Relaxed crystal structures

AcBr3 (Cmcm), relaxed in r2SCAN+rVV10:
{"group": "Cmcm", "cell": {"a": 4.551, "b": 11.808, "c": 9.467}, "sites": [["Ac", "4c", 0, 0.2512, 0.25], ["Br", "4c", 0, 0.5678, 0.25], ["Br", "8f", 0, 0.1416, 0.5615]]}

AcBr2Cl (Cmcm), relaxed in r2SCAN+rVV10:
{"group": "Cmcm", "cell": {"a": 4.392, "b": 12.154, "c": 9.441}, "sites": [["Ac", "4c", 0, 0.241, 0.25], ["Cl", "4c", 0, 0.5825, 0.25], ["Br", "8f", 0, 0.1387, 0.5636]]}

AcBrCl2 (Cmcm), relaxed in r2SCAN+rVV10:
{"group": "Cmcm", "cell": {"a": 4.604, "b": 11.044, "c": 8.858}, "sites": [["Ac", "4c", 0, 0.2633, 0.25], ["Br", "4c", 0, 0.5596, 0.25], ["Cl", "8f", 0, 0.1478, 0.5596]]}

Ac2Br5Cl (Amm2), relaxed in r2SCAN+rVV10:
{"group": "Amm2", "cell": {"a": 9.459, "b": 4.45, "c": 12.085}, "sites": [["Ac", "2a", 0, 0, 0.249], ["Ac", "2b", 0.5, 0, 0.7588], ["Br", "2a", 0, 0, 0.5711], ["Cl", "2b", 0.5, 0, 0.4179], ["Br", "4c", 0.3134, 0, 0.1413], ["Br", "4c", 0.1881, 0, 0.8613]]}

YAcBr6 (P-6), relaxed in r2SCAN+rVV10:
{"group": "P-6", "cell": {"a": 8.008, "c": 4.429}, "sites": [["Ac", "1c", "1/3", "2/3", 0], ["Y", "1f", "2/3", "1/3", 0.5], ["Br", "3j", 0.3989, 0.0984, 0], ["Br", "3k", 0.6278, 0.9259, 0.5]]}

LaAcBr6 (P-6), relaxed in r2SCAN+rVV10:
{"group": "P-6", "cell": {"a": 8.021, "c": 4.611}, "sites": [["Ac", "1c", "1/3", "2/3", 0], ["La", "1f", "2/3", "1/3", 0.5], ["Br", "3j", 0.3881, 0.0909, 0], ["Br", "3k", 0.6214, 0.9199, 0.5]]}
